Relaxed surfaces of Ti2BiSb3 (Fmm2)

Miller indices refer to the conventional cell with roughly a = 5.9 Å, b = 9.5 Å, c = 9.6 Å. A slab's termination, or an adsorbate's site, needn't be the most stable one. Unless it was free, the lattice is the bulk crystal's, which may come from another functional.

A (010) slab (3 Bi, 9 Sb and 6 Ti atoms), relaxed in r2SCAN with the first 6 atoms held:
18
Lattice="5.5809 0 0 -2.5283 4.9754 0 0 0 27.6998" pbc="T T F"
Sb 1.545 2.476 12.171
Ti -1.241 2.473 13.118
Ti 0.285 4.961 13.118
Sb -2.51 4.964 14.066
Bi 2.769 1.725 15.529
Sb 0.265 3.262 15.529
Sb -2.494 4.954 7.147
Sb 1.564 2.465 8.226
Ti -1.231 2.437 8.261
Ti 0.322 4.969 8.261
Sb 4.287 0.794 10.658
Bi -1.281 4.21 10.66
Sb -2.501 4.959 17.088
Ti -1.225 2.482 17.933
Ti 0.285 4.943 17.933
Sb 1.554 2.471 18.892
Sb 4.263 0.808 20.323
Bi -1.169 4.141 20.483

A (010) slab (6 Bi, 18 Sb and 12 Ti atoms), relaxed in r2SCAN with the first 16 atoms held:
36
Lattice="5.5809 0 0 -0.5242 9.9507 0 0 0 29.163" pbc="T T F"
Bi 2.812 1.725 12.171
Sb 5.316 3.262 12.171
Bi -0.241 6.701 12.171
Sb 2.264 8.237 12.171
Sb 2.51 4.964 13.634
Sb 5.038 9.939 13.634
Ti 1.241 2.473 14.581
Ti 5.296 4.961 14.581
Ti 3.769 7.449 14.581
Ti 2.243 9.936 14.581
Sb 4.036 2.476 15.529
Sb 0.984 7.452 15.529
Sb 1.261 0.774 16.992
Bi 1.286 4.213 16.992
Sb 3.79 5.749 16.992
Bi 3.814 9.188 16.992
Bi 1.143 4.178 7.27
Sb 3.854 5.748 7.4
Sb 3.938 2.445 8.716
Sb 1.054 7.477 8.73
Ti 1.179 2.553 9.724
Ti 3.796 7.38 9.703
Ti 5.284 4.942 9.8
Ti 2.248 9.911 9.837
Sb 5.035 9.932 10.101
Sb 2.501 4.965 10.636
Sb 4.022 2.475 18.527
Sb 0.976 7.446 19.054
Ti 3.767 7.406 19.328
Ti 2.712 0.065 19.449
Ti 1.231 2.454 19.362
Ti -0.248 4.891 19.449
Sb 2.593 4.961 20.442
Sb 4.951 9.88 20.437
Sb 5.391 3.279 21.762
Bi 2.678 1.71 21.894

A (001) slab (3 Bi, 9 Sb and 6 Ti atoms), relaxed in r2SCAN with the first 6 atoms held:
18
Lattice="5.6356 0 0 -2.6126 4.9934 0 0 0 27.5345" pbc="T T F"
Bi 1.511 2.497 12.107
Ti 2.818 0 13.055
Ti -1.306 2.497 13.055
Sb 0 0 13.926
Sb 2.763 1.739 15.428
Sb 0.26 3.254 15.428
Bi 0 0 7.108
Ti 2.818 0 8.428
Ti -1.306 2.497 8.428
Sb 1.511 2.497 8.365
Sb 4.394 0.752 10.692
Sb -1.371 4.242 10.692
Bi 0 0 16.964
Ti 2.818 0 17.785
Ti -1.306 2.497 17.785
Sb 1.511 2.497 18.761
Sb 4.305 0.806 20.178
Sb -1.282 4.188 20.178

A (111) slab (4 Bi, 12 Sb and 8 Ti atoms), relaxed in r2SCAN with the first 12 atoms held:
24
Lattice="5.5809 0 0 1.5263 5.425 0 0 0 31.0438" pbc="T T F"
Sb 2.547 3.298 11.771
Ti 5.342 4.138 12.208
Sb 5.322 1.217 12.613
Bi 2.245 0.512 13.979
Ti 3.816 2.998 14.419
Sb 6.602 3.841 14.851
Sb 5.075 1.016 16.193
Ti 2.289 1.857 16.63
Sb 3.795 4.36 17.035
Bi 6.299 3.656 18.4
Ti 0.763 0.716 18.841
Sb 3.549 1.559 19.272
Sb 4.241 0.343 7.345
Ti 1.283 0.826 7.92
Sb 2.441 3.514 7.988
Bi 5.228 2.851 9.358
Ti 6.874 5.319 10.059
Sb 2.56 0.674 10.464
Sb 3.542 4.184 20.574
Ti 6.339 4.961 20.99
Sb 0.758 2.004 21.656
Bi 3.462 1.361 23.061
Ti 4.857 3.981 23.091
Sb 1.904 4.519 23.641

A (101) slab (5 Bi, 15 Sb and 10 Ti atoms), relaxed in r2SCAN with the first 8 atoms held:
30
Lattice="5.5809 0 0 0 9.642 0 0 0 26.1872" pbc="T T F"
Bi 2.245 4.821 11.374
Sb 3.795 0 12.325
Ti 2.289 2.41 13.114
Sb 5.075 3.358 13.111
Sb 5.075 6.284 13.111
Ti 2.289 7.231 13.114
Bi 0.719 0 13.862
Sb 2.269 4.821 14.813
Sb 0.658 0 7.279
Sb 2.666 3.353 7.989
Sb 2.666 6.289 7.989
Ti 5.348 2.474 8.282
Ti 5.348 7.168 8.282
Bi 3.591 0 8.68
Sb 5.29 4.821 9.827
Ti 3.794 2.389 10.637
Ti 3.794 7.253 10.637
Sb 1.009 1.454 10.654
Sb 1.009 8.188 10.654
Sb 3.552 1.452 15.573
Ti 0.784 2.391 15.593
Ti 0.784 7.251 15.593
Sb 3.552 8.19 15.573
Bi 4.782 4.821 16.392
Sb 0.852 0 17.521
Ti 4.831 2.445 17.94
Ti 4.831 7.197 17.94
Sb 1.914 3.347 18.235
Sb 1.914 6.295 18.235
Bi 3.76 0 18.976

A (010) slab (12 Bi, 36 Sb and 24 Ti atoms), relaxed in r2SCAN:
72
Lattice="9.5139 0 0 0 11.6743 0 0 0 29.163" pbc="T T F"
Bi 3.15 8.825 7.277
Bi 7.933 11.539 7.258
Sb 6.307 8.887 7.428
Sb 1.506 11.469 7.425
Sb 4.711 5.862 8.633
Sb 9.456 2.985 8.654
Sb 4.775 11.625 8.712
Sb 0.019 8.596 8.77
Ti 2.26 1.398 9.678
Ti 7.179 1.368 9.714
Sb 4.725 2.862 9.659
Ti 2.338 4.331 9.732
Ti 7.088 4.388 9.733
Ti 7.032 7.318 9.735
Ti 2.427 7.338 9.767
Ti 2.323 10.165 9.864
Ti 7.135 10.204 9.861
Sb 9.488 5.849 10.292
Sb 4.744 8.806 10.682
Sb 9.498 11.638 10.687
Sb 1.524 2.894 12.094
Bi 8.024 2.907 12.101
Bi 3.322 5.776 12.132
Sb 6.246 5.803 12.127
Sb 6.255 0.047 12.195
Bi 3.325 0.07 12.182
Sb 1.506 8.724 12.212
Bi 8.067 8.715 12.197
Sb 9.502 5.798 13.566
Sb 4.741 8.764 13.632
Sb 9.501 11.666 13.651
Sb 4.737 2.823 13.835
Ti 2.342 1.479 14.601
Ti 7.137 1.478 14.604
Ti 2.38 4.359 14.558
Ti 7.098 4.359 14.562
Ti 2.353 7.27 14.569
Ti 7.131 7.268 14.567
Ti 2.374 10.243 14.596
Ti 7.11 10.241 14.594
Sb 9.493 3.014 15.328
Sb 4.744 5.845 15.512
Sb 9.498 8.748 15.531
Sb 4.745 0.039 15.597
Sb 1.489 0.034 17.036
Bi 8.079 0.061 17.031
Sb 1.498 5.791 16.968
Bi 8.082 5.767 16.981
Bi 3.31 8.797 16.966
Sb 6.263 8.787 16.951
Bi 3.267 2.93 17.062
Sb 6.281 2.943 17.069
Sb 4.741 5.874 18.476
Sb 9.5 8.706 18.481
Sb 4.731 11.662 18.871
Ti 2.378 7.307 19.302
Ti 7.08 7.346 19.299
Ti 2.332 1.449 19.43
Ti 7.095 1.506 19.431
Ti 2.422 4.469 19.449
Ti 2.275 10.193 19.428
Ti 7.184 10.174 19.396
Sb 9.482 2.975 19.504
Ti 7.017 4.439 19.485
Sb 4.776 8.915 20.393
Sb 4.699 2.852 20.509
Sb 0.018 5.887 20.451
Sb 9.468 11.65 20.53
Sb 6.263 6.042 21.738
Sb 1.55 8.625 21.735
Bi 3.176 5.972 21.905
Bi 7.906 8.687 21.886
